Relaxed structures: amorphous SiO2/HfO2 with an oxide layer of 75% Nb and 25% Sm

Each slab has the added oxide between SiO2 below and HfO2 above. Learned potentials melted, quenched and relaxed it. DFT then relaxed only its middle, for up to 12 steps.

A slab (Hf24Nb6O114Si24Sm2), relaxed in r2SCAN:
170
Lattice="10.5 0 0 0 10.5 0 0 0 30" pbc="T T F"
O 3.967 4.629 5.236
O 3.258 1.998 5.471
O 1.226 3.705 5.527
O 4.621 7.228 5.569
Si 2.859 3.557 5.831
O 6.643 5.344 5.899
Si 5.016 5.669 5.983
O 6.356 9.007 6.233
O 9.648 1.973 6.299
O 9.304 4.615 6.279
O 8.404 7.239 6.337
O 3.869 9.921 6.288
Si 10.417 3.417 6.51
Si 4.815 8.59 6.503
O 8.76 9.915 6.46
Si 3.644 0.997 6.718
Si 8.084 5.656 6.664
Si 7.81 8.662 6.865
Si 8.967 0.831 7.248
O 5.014 1.647 7.307
O 2.965 3.715 7.442
O 4.716 5.544 7.561
O 7.546 1.38 7.806
O 2.458 1.23 7.86
O 0.539 3.223 8.028
O 4.599 8.04 8.032
O 2.336 6.853 8.216
O 8.011 5.58 8.292
Si 2.073 2.758 8.395
O 9.85 0.458 8.543
Si 6.07 1.26 8.454
Si 3.93 6.607 8.459
O 7.625 8.585 8.498
O 5.637 10.237 8.822
O 10.43 6.488 9.016
O 0.984 8.976 9.108
Si 1.228 7.386 9.263
Si 9.066 5.768 9.494
Si 6.564 9.124 9.571
Si 0.279 10.289 9.704
O 6.064 2.085 9.908
O 9.379 4.245 9.928
O 2.24 3.066 9.966
O 4.058 6.114 9.978
O 1.43 0.742 10.318
O 5.872 7.956 10.417
O 7.398 9.967 10.677
O 8.489 6.53 10.821
O 1.728 7.047 10.754
O 9.988 9.884 11.048
Si 1.518 2.142 11.119
Si 3.123 6.447 11.278
Si 9.363 3.669 11.422
Si 6.396 2.403 11.476
O 10.493 2.538 11.532
O 7.877 3.059 11.713
Si 5.462 7.67 11.973
O 2.981 5.126 12.129
O 3.856 7.659 12.077
Si 9.175 6.447 12.32
Si 7.147 10.013 12.255
O 5.302 3.166 12.364
O 9.716 4.905 12.43
O 10.222 7.677 12.391
O 6.577 1.031 12.492
O 2.401 2.2 12.453
Si 9.962 9.268 12.528
O 6.012 6.276 12.561
O 6.042 8.967 12.791
O 8.497 9.765 13.093
Hf 3.435 3.633 13.29
O 8.288 6.75 13.607
O 0.498 9.783 13.651
Nb 6.694 5.975 14.396
Sm 6.527 2.094 14.68
O 2.383 4.575 14.746
O 6.964 4.202 14.83
O 4.366 2.734 14.902
O 5.101 6.494 15.092
O 2.571 8.992 15.515
Nb 0.752 9.225 15.468
O 10.13 7.826 15.844
O 7.531 6.675 16.125
Si 1.871 5.009 16.198
O 8.485 2.071 16.307
O 0.251 5.296 16.278
O 0.352 0.265 16.426
O 3.112 0.85 16.752
O 5.865 1.896 16.83
Hf 3.958 2.589 16.849
Nb 9.243 6.276 16.929
O 2.677 6.171 16.992
O 2.124 3.646 17.142
Sm 5.165 6.662 17.297
O 4.954 9.014 17.279
Nb 3.191 9.587 17.36
O 8.477 9.833 17.367
Nb 9.369 0.958 17.554
O 8.402 4.748 17.62
Hf 7.182 3.165 17.747
O 5.18 4.266 17.752
O 1.64 8.612 17.895
O 9.486 7.209 18.569
O 8.051 1.658 18.776
O 0.173 2.069 18.804
Hf 2.088 6.897 19.037
O 6.692 7.588 19.041
O 3.364 2.369 19.145
O 3.908 7.562 19.054
Hf 1.51 3.598 19.166
Hf 8.422 8.921 19.168
O 3.523 10.276 19.193
O 0.482 5.285 19.346
O 2.952 5.016 19.513
O 6.544 3.212 19.629
O 9.797 10.265 19.61
Hf 5.175 9.077 19.728
Hf 4.659 3.996 19.822
O 6.953 10.153 19.809
Hf 10.467 1.246 20.744
Hf 6.834 1.506 20.697
Nb 3.328 1.069 20.755
O 8.414 5.299 20.845
Hf 10.021 6.413 20.776
O 1.282 7.486 20.763
O 5.319 5.377 20.91
Hf 6.839 6.511 20.853
O 1.728 0.206 21.064
O 4.948 0.16 21.113
O 1.52 2.742 21.066
O 8.627 7.945 21.093
O 8.653 2.127 21.268
O 4.87 2.561 21.267
O 5.384 8.015 21.309
O 3.337 1.413 22.881
O 6.834 1.415 22.879
O 10.332 1.413 22.876
O 3.337 6.663 22.879
O 6.83 6.664 22.881
O 10.335 6.662 22.876
O 3.338 3.94 23.072
O 6.831 3.941 23.073
O 10.336 3.938 23.071
O 3.337 9.19 23.072
O 6.833 9.192 23.071
O 10.335 9.19 23.071
Hf 1.587 2.824 23.359
Hf 5.084 2.823 23.363
Hf 8.584 2.824 23.361
Hf 1.585 8.076 23.358
Hf 5.085 8.073 23.362
Hf 8.584 8.075 23.36
Hf 3.337 0.159 24.463
Hf 6.836 0.161 24.463
Hf 10.336 0.163 24.461
Hf 3.337 5.41 24.463
Hf 6.834 5.409 24.465
Hf 10.336 5.41 24.46
O 1.581 1.456 24.833
O 5.089 1.454 24.839
O 8.587 1.454 24.836
O 1.582 6.704 24.829
O 5.085 6.703 24.837
O 8.587 6.701 24.831
O 1.588 4.262 24.886
O 5.083 4.26 24.894
O 8.584 4.26 24.887
O 1.588 9.514 24.884
O 5.086 9.511 24.89
O 8.584 9.512 24.887

A slab (Hf24Nb6O114Si24Sm2), relaxed in r2SCAN:
170
Lattice="10.5 0 0 0 10.5 0 0 0 30" pbc="T T F"
O 2.502 4.258 5.271
O 5.231 5.897 5.493
O 10.445 3.09 5.689
Si 3.899 4.96 5.92
O 7.493 2.953 6.115
O 7.966 6.501 6.15
O 4.702 3.563 6.248
Si 1.437 3.488 6.284
Si 9.06 3.06 6.63
Si 6.396 6.218 6.637
O 0.376 6.528 6.663
O 2.119 2.193 6.948
O 3.147 6.063 6.893
Si 6.14 3.351 6.997
Si 9.309 6.097 7.033
O 9.16 4.525 7.274
O 5.918 7.503 7.493
O 1.319 4.409 7.644
O 6.425 4.864 7.574
Si 1.668 5.991 7.583
O 9.197 1.808 7.663
O 5.834 2.175 8.067
O 5.696 10.062 8.231
O 3.481 0.656 8.313
Si 2.323 1.757 8.501
O 9.209 6.753 8.481
Si 5.029 0.92 8.731
Si 6.169 8.598 8.652
O 7.749 8.847 8.844
O 0.892 1.212 9.022
Si 9.854 1.72 9.146
O 1.892 6.64 9.063
O 3.121 2.915 9.363
Si 8.77 7.833 9.574
O 9.834 3.221 9.726
O 5.577 7.967 10.034
O 9.104 0.665 10.058
O 10.025 8.666 10.151
O 4.908 1.217 10.33
Si 4.213 2.667 10.559
O 5.473 3.645 10.677
O 10.439 5.669 10.692
Si 1.469 6.276 10.673
O 7.963 7.192 10.82
Si 9.794 4.196 10.997
O 2.45 5.011 11.018
Si 9.823 10.047 11.015
Si 6.413 7.311 11.283
O 8.207 4.268 11.385
O 0.722 0.014 11.574
Si 6.585 4.307 11.684
O 6.028 5.803 11.694
O 3.124 2.611 11.828
O 0.463 3.537 12.014
Si 2.059 3.88 12.091
O 1.64 7.185 12.091
O 8.667 9.84 12.111
O 4.2 9.931 12.537
O 6.144 8.136 12.605
Sm 2.383 0.475 12.806
O 6.353 3.521 13.084
Si 5.359 9.305 13.423
O 2.496 4.27 13.57
Si 8.101 9.961 13.602
O 6.556 10.4 13.652
Si 1.564 7.496 13.756
O 8.778 2.973 13.931
O 1.894 9.065 14.079
O 8.419 8.535 14.278
Si 7.253 3.41 14.423
O 0.172 7.039 14.44
O 8.857 0.558 14.48
O 0.779 1.329 14.477
Si 9.737 1.87 14.693
O 2.681 6.612 14.767
O 4.896 8.741 14.853
O 7.334 4.781 15.211
O 0.715 3.849 15.34
Nb 2.366 4.73 15.41
O 3.43 0.861 15.45
O 6.505 2.409 15.556
Nb 9.255 7.742 15.751
O 10.375 9.368 15.817
Nb 1.415 10.278 15.844
O 3.734 3.582 16.055
O 7.437 7.347 16.211
O 9.498 2.388 16.256
O 9.524 5.824 16.52
Sm 4.133 7.671 16.476
Nb 4.45 1.825 16.561
O 2.418 9.123 16.93
Nb 10.258 4.166 17.023
Hf 7.37 5.601 17.027
O 1.64 5.265 17.134
O 8.608 0.26 17.214
O 5.893 0.682 17.215
O 5.354 5.789 17.152
O 1.212 0.857 17.348
Hf 7.613 2.011 17.292
O 9.209 8.255 17.653
O 8.496 3.874 17.788
O 3.764 1.391 18.318
O 6.211 3.337 18.491
O 0.53 3.541 18.688
Nb 8.962 9.804 18.698
O 3.464 6.57 18.779
O 7.026 9.067 18.917
O 3.902 9.29 18.934
Hf 2.06 10.304 18.873
O 3.51 3.989 18.999
O 0.427 9.164 18.985
Hf 5.136 5.223 19.093
O 7.164 6.094 19.113
Hf 5.554 10.493 19.191
O 7.422 1.13 19.263
Hf 1.828 5.252 19.3
O 0.037 6.187 19.33
O 9.88 0.825 19.698
O 1.99 1.321 20.248
Hf 0.144 2.453 20.388
Hf 3.581 2.551 20.361
Hf 6.97 2.739 20.369
Hf 7.005 7.663 20.384
Hf 0.338 7.757 20.431
Hf 3.653 7.817 20.435
O 5.262 1.383 20.59
O 5.256 6.579 20.647
O 8.896 8.597 20.728
O 8.852 3.436 20.834
O 2.031 6.586 20.833
O 1.837 3.816 20.912
O 5.367 3.926 20.891
O 2.022 9.124 20.851
O 5.47 9.091 20.901
O 0.144 2.603 22.536
O 3.641 2.603 22.537
O 7.144 2.606 22.536
O 0.145 7.854 22.538
O 3.643 7.854 22.54
O 7.147 7.855 22.539
O 0.15 5.131 22.733
O 3.648 5.13 22.733
O 7.149 5.132 22.73
O 0.148 10.379 22.732
O 3.647 10.379 22.733
O 7.148 10.381 22.73
Hf 1.898 4.015 23.023
Hf 5.398 4.016 23.02
Hf 8.898 4.017 23.02
Hf 1.897 9.266 23.024
Hf 5.397 9.267 23.022
Hf 8.897 9.267 23.023
Hf 0.148 1.352 24.12
Hf 3.648 1.352 24.121
Hf 7.149 1.353 24.119
Hf 0.15 6.602 24.123
Hf 3.65 6.6 24.123
Hf 7.15 6.601 24.122
O 1.899 0.204 24.547
O 5.4 0.205 24.546
O 8.898 0.205 24.546
O 1.894 2.645 24.495
O 5.395 2.646 24.492
O 8.895 2.646 24.492
O 1.901 5.453 24.548
O 5.401 5.455 24.546
O 8.899 5.455 24.546
O 1.895 7.895 24.498
O 5.396 7.896 24.494
O 8.898 7.896 24.496

A slab (Hf24Nb6O114Si24Sm2), relaxed in r2SCAN:
170
Lattice="10.5 0 0 0 10.5 0 0 0 30" pbc="T T F"
O 4.016 4.548 5.448
O 9.2 5.596 5.52
O 5.059 8.904 5.528
O 1.372 5.433 5.567
O 3.246 7.139 5.627
O 6.581 5.103 5.654
O 7.426 7.683 5.693
O 5.934 2.507 5.811
O 7.062 10.428 5.766
O 8.515 2.015 5.915
O 2.529 9.743 5.906
Si 2.9 5.617 6.035
O 0.161 3.307 6.088
Si 5.436 4.038 6.119
Si 7.759 6.128 6.102
O 0.315 0.647 6.218
Si 0.003 4.905 6.241
Si 3.629 8.592 6.199
Si 6.535 8.962 6.195
Si 7.073 1.446 6.345
Si 9.963 1.967 6.617
Si 1.467 10.311 6.991
O 5.168 4.098 7.734
O 2.956 5.472 7.66
O 7.894 6.068 7.713
O 0.84 8.974 7.709
O 10.377 5.223 7.84
O 3.792 8.636 7.835
O 6.391 8.9 7.834
O 7.075 1.338 7.964
O 2.117 0.875 8.064
O 9.82 1.981 8.238
O 5.305 6.587 8.194
O 4.625 1.343 8.543
Si 4.356 5.309 8.459
Si 5.158 8.145 8.576
Si 9.157 5.873 8.693
Si 3.13 1.43 9.148
O 9.764 7.372 9.082
Si 10.491 8.795 9.078
Si 6.085 1.296 9.224
O 9.456 10.054 9.175
O 2.601 2.946 9.395
Si 9.736 1.102 9.6
O 3.89 5.141 9.991
O 8.7 5.2 10.079
O 6.416 0.022 10.166
O 6.247 2.551 10.242
O 5.273 8.292 10.188
O 1.068 9.052 10.307
O 3.048 0.449 10.452
Si 2.831 4.046 10.549
O 0.565 1.094 10.556
O 8.637 1.698 10.585
O 7.908 8.403 11.04
Si 6.457 9.159 11.028
Si 1.602 10.423 10.99
O 1.523 4.814 11.122
O 6.198 5.657 11.088
Si 7.4 2.345 11.373
Si 7.679 5.217 11.368
O 3.58 3.19 11.694
O 0.18 7.08 11.795
O 7.808 3.744 12.029
Si 1.376 6.04 12.221
O 2.765 6.768 12.405
Sm 4.933 6.882 12.394
Nb 9.122 7.817 12.517
O 5.927 9.06 12.548
O 6.902 1.373 12.568
O 8.172 6.208 12.6
O 1.79 10.238 12.607
O 8.876 9.799 12.955
Si 3.565 3.091 13.281
O 0.827 5.405 13.635
O 3.997 1.582 13.734
O 2.019 3.123 13.812
Nb 7.694 0.319 13.936
O 4.339 4.34 13.896
Nb 2.72 0.263 14.194
O 9.571 7.734 14.34
O 8.923 1.488 14.618
Si 1.292 4.281 14.671
O 5.076 6.793 14.698
O 3.644 9.466 14.988
O 6.233 1.173 15.279
O 7.427 9.332 15.255
O 1.54 0.936 15.438
O 0.12 3.589 15.566
Hf 4.32 5.287 15.705
O 2.24 4.888 15.899
Hf 8.977 8.304 16.147
Sm 5.478 8.472 16.099
Hf 10.215 1.392 16.151
O 5.579 3.849 16.337
O 9.883 10.029 16.47
Nb 6.117 2.13 16.797
O 7.338 7.238 16.818
O 9.806 6.139 16.974
O 7.938 1.8 17.305
O 4.495 6.578 17.256
Hf 0.267 4.486 17.443
O 4.687 1.016 17.523
O 10.383 2.431 17.909
Hf 8.286 6.419 18.38
O 9.104 8.321 18.369
O 2.918 3.166 18.679
O 9.006 4.343 18.662
O 5.85 8.746 18.765
O 5.888 2.836 18.886
O 2.954 8.136 18.922
Nb 3.934 1.646 19.155
Hf 8.677 1.945 19.162
Hf 4.612 7.087 19.158
O 2.413 0.569 19.255
O 1.05 5.126 19.255
O 6.537 5.831 19.358
O 9.709 0.401 19.751
O 7.138 0.603 19.8
O 4.164 5.429 20.232
O 9.29 6.529 20.223
Hf 9.59 8.988 20.171
Hf 2.532 4.215 20.329
Hf 5.966 4.177 20.311
Hf 2.729 9.411 20.355
Nb 6.169 9.692 20.377
O 4.525 0.288 20.504
Hf 9.804 4.693 20.505
O 7.999 3.315 20.765
O 4.239 2.953 20.873
O 0.929 8.566 20.871
O 7.73 8.603 20.93
O 0.806 3.285 20.966
O 4.487 8.298 20.956
O 2.611 4.347 22.545
O 6.113 4.348 22.544
O 9.611 4.347 22.544
O 2.61 9.599 22.557
O 6.113 9.598 22.554
O 9.609 9.599 22.559
O 2.611 1.818 22.744
O 6.108 1.819 22.745
O 9.609 1.82 22.745
O 2.611 7.073 22.749
O 6.109 7.072 22.748
O 9.611 7.072 22.749
Hf 0.861 2.933 23.026
Hf 4.36 2.932 23.028
Hf 7.859 2.934 23.027
Hf 0.861 8.187 23.041
Hf 4.361 8.185 23.039
Hf 7.86 8.186 23.04
Hf 2.61 0.349 24.139
Hf 6.11 0.347 24.138
Hf 9.609 0.351 24.14
Hf 2.61 5.594 24.131
Hf 6.109 5.595 24.131
Hf 9.61 5.593 24.131
O 0.86 4.299 24.501
O 4.361 4.298 24.501
O 7.863 4.3 24.501
O 0.861 9.553 24.516
O 4.364 9.551 24.513
O 7.858 9.552 24.515
O 0.86 1.495 24.556
O 4.358 1.493 24.559
O 7.858 1.495 24.557
O 0.86 6.739 24.56
O 4.359 6.739 24.561
O 7.858 6.739 24.56

A slab (Hf24Nb6O114Si24Sm2), relaxed in r2SCAN:
170
Lattice="10.5 0 0 0 10.5 0 0 0 30" pbc="T T F"
O 4.233 2.712 5.338
O 6.726 3.791 5.268
O 1.91 1.123 5.728
O 9.252 4.657 5.764
O 4.84 5.424 5.932
Si 5.255 3.833 5.954
O 0.233 6.815 6.082
O 0.331 9.541 6.103
Si 3.357 1.663 6.255
Si 7.985 3.82 6.296
O 4.16 0.255 6.482
O 8.288 2.269 6.615
O 8.543 8.26 6.557
Si 10.364 5.351 6.72
Si 10.164 8.204 6.716
Si 1.011 0.326 6.829
O 1.026 4.237 6.863
O 6.202 9.382 6.956
O 4.175 7.852 7.088
Si 4.406 6.244 7.298
Si 4.647 9.438 7.335
O 10.489 1.35 7.535
O 2.946 2.609 7.535
O 5.408 3.419 7.55
Si 7.622 9.087 7.61
O 7.623 4.59 7.686
O 3.037 5.492 7.689
Si 8.918 1.454 7.853
Si 2.288 4.052 7.864
O 8.337 10.475 7.947
O 1.908 10.267 8.053
O 9.9 5.67 8.252
O 10.433 8.205 8.331
Si 6.268 4.406 8.54
O 5.475 5.844 8.507
O 4.267 9.809 8.877
O 7.386 8.302 8.995
O 8.599 2.178 9.251
Si 10.288 6.881 9.258
Si 2.821 10.377 9.395
O 2.003 3.785 9.462
O 1.212 6.486 9.934
O 3.043 1.362 9.964
O 6.325 3.908 10.015
Si 7.768 7.688 10.447
O 9.287 7.154 10.453
Si 2.724 2.816 10.568
O 2.235 9.538 10.663
Si 8.678 2.425 10.867
O 7.015 6.324 10.858
O 4.073 3.53 11.097
O 10.207 2.69 11.198
O 10.156 9.699 11.221
Si 6.816 4.77 11.302
O 8.185 1.004 11.483
Si 1.577 6.227 11.5
O 7.647 8.892 11.54
O 8.029 3.747 11.645
O 3.163 5.904 11.726
Si 1.106 9.214 11.791
Si 8.736 10.056 11.948
O 1.958 2.709 11.985
O 0.689 5.03 12.127
O 1.216 7.653 12.184
Si 4.093 4.67 12.255
Si 0.55 3.414 12.386
O 5.684 4.943 12.428
O 1.258 9.965 13.235
O 8.981 10.074 13.553
O 3.609 4.265 13.741
O 6.386 1.169 13.755
O 0.073 3.096 13.863
Sm 4.828 10.122 13.944
O 3.442 1.315 14.211
O 3.518 8.331 14.689
Nb 0.241 9.596 14.83
Hf 7.767 0.709 14.973
O 10.482 7.734 14.962
Nb 3.642 2.888 15.052
O 6.748 9.425 15.15
O 9.807 0.512 15.737
O 8.119 2.652 15.719
Sm 10.473 2.805 16.016
O 2.181 3.15 16.042
O 1.621 9.859 16.014
O 5.207 2.929 16.135
O 4.489 10.159 16.261
Nb 3.117 8.627 16.427
Nb 0.245 6.693 16.691
O 2.054 6.953 16.657
O 6.87 0.782 16.942
O 10.087 4.907 16.933
O 7.048 4.857 16.987
O 7.163 7.681 17.034
Nb 6.103 9.376 16.982
Nb 6.842 2.886 17.133
O 4.707 7.865 17.226
O 9.87 8.121 17.354
Si 7.082 6.263 17.763
O 8.325 2.672 18.578
O 2.915 9.16 18.583
O 5.831 3.112 18.836
O 8.383 6.258 18.797
O 0.315 2.73 18.877
O 3.033 3.124 18.861
O 5.892 6.215 18.93
O 0.438 6.319 18.925
O 5.782 9.51 18.915
O 8.397 9.856 19.04
O 3.294 6.194 19.088
O 0.374 9.886 19.141
Hf 9.753 4.513 19.189
Hf 9.648 1.02 19.408
Hf 4.343 7.948 19.353
Hf 9.658 8.208 19.382
Hf 4.259 4.461 19.455
Hf 1.886 2.69 20.439
Hf 6.942 2.716 20.536
Hf 1.929 9.8 20.452
O 2.88 0.975 20.58
O 8.223 4.459 20.561
Hf 1.82 6.272 20.561
Hf 6.971 9.87 20.55
Hf 7.118 6.244 20.655
O 8.233 1.137 20.788
O 8.169 7.981 20.751
O 0.398 4.568 20.854
O 2.966 8.023 20.864
O 5.778 1.037 20.985
O 0.374 1.121 20.996
O 2.944 4.499 20.979
O 5.685 4.524 21.017
O 0.424 7.962 20.967
O 5.668 7.953 20.986
O 6.817 9.772 22.649
O 1.571 2.776 22.653
O 6.821 2.778 22.652
O 1.568 6.266 22.654
O 6.82 6.268 22.654
O 1.567 9.767 22.65
O 9.542 2.77 22.847
O 4.288 9.764 22.847
O 9.54 9.77 22.841
O 4.293 2.768 22.853
O 4.291 6.266 22.854
O 9.541 6.269 22.85
Hf 0.154 1.02 23.133
Hf 5.402 1.016 23.134
Hf 0.157 4.519 23.137
Hf 5.408 4.518 23.141
Hf 0.154 8.019 23.133
Hf 5.403 8.016 23.136
Hf 2.819 2.766 24.24
Hf 8.069 2.768 24.237
Hf 2.817 6.264 24.242
Hf 8.069 6.269 24.239
Hf 2.816 9.762 24.238
Hf 8.068 9.768 24.233
O 1.52 1.02 24.607
O 6.772 1.022 24.606
O 1.524 4.519 24.615
O 6.775 4.521 24.616
O 1.52 8.016 24.609
O 6.772 8.023 24.608
O 3.961 1.011 24.66
O 9.213 1.016 24.658
O 3.967 4.514 24.666
O 9.216 4.517 24.66
O 3.962 8.016 24.664
O 9.213 8.022 24.659

A slab (Hf24Nb6O114Si24Sm2), relaxed in r2SCAN:
170
Lattice="10.5 0 0 0 10.5 0 0 0 30" pbc="T T F"
O 2.177 1.953 5.094
O 4.917 3.121 5.356
O 10.025 1.533 5.512
O 7.594 2.522 5.608
O 1.139 9.95 5.614
O 7.888 10.375 5.741
Si 1.027 1.058 5.872
Si 3.613 2.255 5.867
O 4.228 0.771 6.041
O 7.317 7.693 6.138
Si 8.544 1.323 6.157
Si 6.32 3.353 6.193
O 6.665 4.953 6.2
O 0.892 7.412 6.352
O 9.104 5.886 6.473
O 3.289 8.769 6.492
O 0.946 4.78 6.695
Si 1.653 8.799 6.661
Si 7.343 9.203 6.741
Si 7.544 6.204 6.78
Si 0.102 6.146 7.002
Si 4.272 9.977 7.01
O 5.803 9.532 7.133
O 3.107 3.1 7.167
O 1.308 1.248 7.477
O 6.145 2.661 7.671
Si 2.081 4.221 7.702
O 8.712 1.345 7.801
O 8.376 9.32 8.021
O 3.034 5.487 8.058
O 1.35 9.315 8.203
O 3.615 0.023 8.395
O 7.179 6.339 8.359
Si 2.012 0.276 8.589
O 10.498 6.438 8.582
Si 8.544 0.18 8.925
O 5.129 4.636 8.937
O 1.236 3.691 8.981
O 9.116 4.49 9.008
Si 5.748 3.179 9.141
Si 7.725 5.191 9.447
Si 3.896 5.554 9.427
O 4.346 7.086 9.64
O 7.136 0.264 9.768
Si 10.463 4.117 9.881
O 1.893 0.888 10.037
O 4.908 2.133 10.014
O 7.048 3.691 10.007
O 9.653 0.386 10.112
Si 0.322 6.881 10.136
O 1.742 7.606 10.416
O 9.572 7.725 10.704
O 10.075 2.893 10.818
O 3.334 4.951 10.8
O 0.32 5.389 10.823
O 5.119 9.287 10.799
O 7.532 5.895 10.867
Nb 3.549 8.202 10.979
Si 6.51 10.063 11.109
Si 9.874 1.411 11.394
Si 2.157 0.731 11.618
Si 4.904 1.952 11.636
O 7.602 9.111 11.802
O 2.562 9.72 11.979
O 5.944 0.792 12.067
O 3.353 1.73 12.092
Nb 6.848 4.692 12.216
Si 8.913 8.169 12.157
O 0.726 1.08 12.264
O 5.371 3.348 12.31
O 8.66 1.506 12.447
O 3.677 7.358 12.528
Sm 3.523 5.073 12.945
O 8.423 6.873 13.031
O 10.058 8.923 12.971
O 5.733 5.757 13.093
O 8.107 4.164 13.43
O 1.594 6.14 13.597
Sm 1.51 8.573 13.867
Nb 8.313 1.681 14.358
O 7.923 10.444 14.646
Hf 8.395 5.939 14.767
Si 1.222 5.682 15.103
O 3.124 9.604 15.111
O 9.83 1.892 15.314
O 4.256 2.145 15.259
O 10.178 5.287 15.313
O 6.951 2.521 15.402
O 2.36 4.551 15.478
O 6.84 5.143 15.684
O 8.132 7.73 15.659
Nb 4.057 0.442 15.938
O 1.456 7.105 15.893
O 0.512 9.659 15.889
O 5.724 9.858 15.988
O 2.156 1.412 16.158
Nb 7.479 9.326 16.296
Si 6.693 3.748 16.477
Hf 3.014 3.155 16.777
Hf 0.335 1.029 16.946
O 8.644 0.115 17.136
O 5.211 3.744 17.252
Nb 1.211 8.49 17.265
O 7.918 3.646 17.537
O 1.079 2.959 17.693
O 4.24 0.861 17.803
O 1.701 10.23 18.022
O 10.175 8.182 18.208
O 7.205 8.722 18.158
O 2.597 7.691 18.352
O 3.062 4.343 18.599
O 10.063 5.546 18.808
O 6.541 5.858 18.791
O 10.142 0.72 19.058
Hf 8.322 10.298 19.147
Hf 5.027 4.581 19.229
Hf 1.034 4.265 19.264
Hf 8.309 4.383 19.314
O 6.659 0.65 19.587
Hf 4.696 0.376 19.695
O 6.512 3.368 19.825
O 5.089 8.749 19.849
O 9.893 3.186 19.852
Hf 6.674 7.566 19.899
Hf 1.408 0.23 19.989
O 2.918 1.799 20.011
Hf 10.1 7.348 20.106
Hf 3.088 7.843 20.262
O 8.436 8.677 20.355
O 3.143 9.825 20.448
O 1.382 6.178 20.509
O 8.315 6.167 20.544
O 4.61 6.257 20.478
O 0.98 8.793 20.5
O 4.655 3.816 21.336
O 1.324 3.766 21.354
O 8.238 3.843 21.523
O 1.052 1.269 21.724
O 4.861 1.277 21.659
O 8.286 1.389 21.728
Hf 3.025 2.7 21.863
Hf 6.536 2.758 21.876
Hf 9.938 2.773 21.947
O 2.984 7.198 22.31
O 6.486 7.198 22.305
O 9.998 7.194 22.309
Hf 1.256 5.661 22.509
Hf 4.756 5.664 22.507
Hf 8.261 5.662 22.507
O 3.005 4.675 23.006
O 6.506 4.678 23.004
O 10.005 4.671 23.014
O 2.989 9.769 22.987
O 6.494 9.77 22.975
O 9.989 9.765 22.99
Hf 1.235 0.367 23.534
Hf 4.736 0.37 23.524
Hf 8.237 0.369 23.536
O 2.995 1.705 23.689
O 6.493 1.705 23.691
O 9.996 1.701 23.707
Hf 2.992 8.101 24.116
Hf 6.493 8.106 24.111
Hf 9.995 8.097 24.117
O 4.745 6.85 24.248
O 8.246 6.852 24.245
O 1.246 6.846 24.254
O 1.241 9.287 24.836
O 4.748 9.292 24.827
O 8.235 9.29 24.836
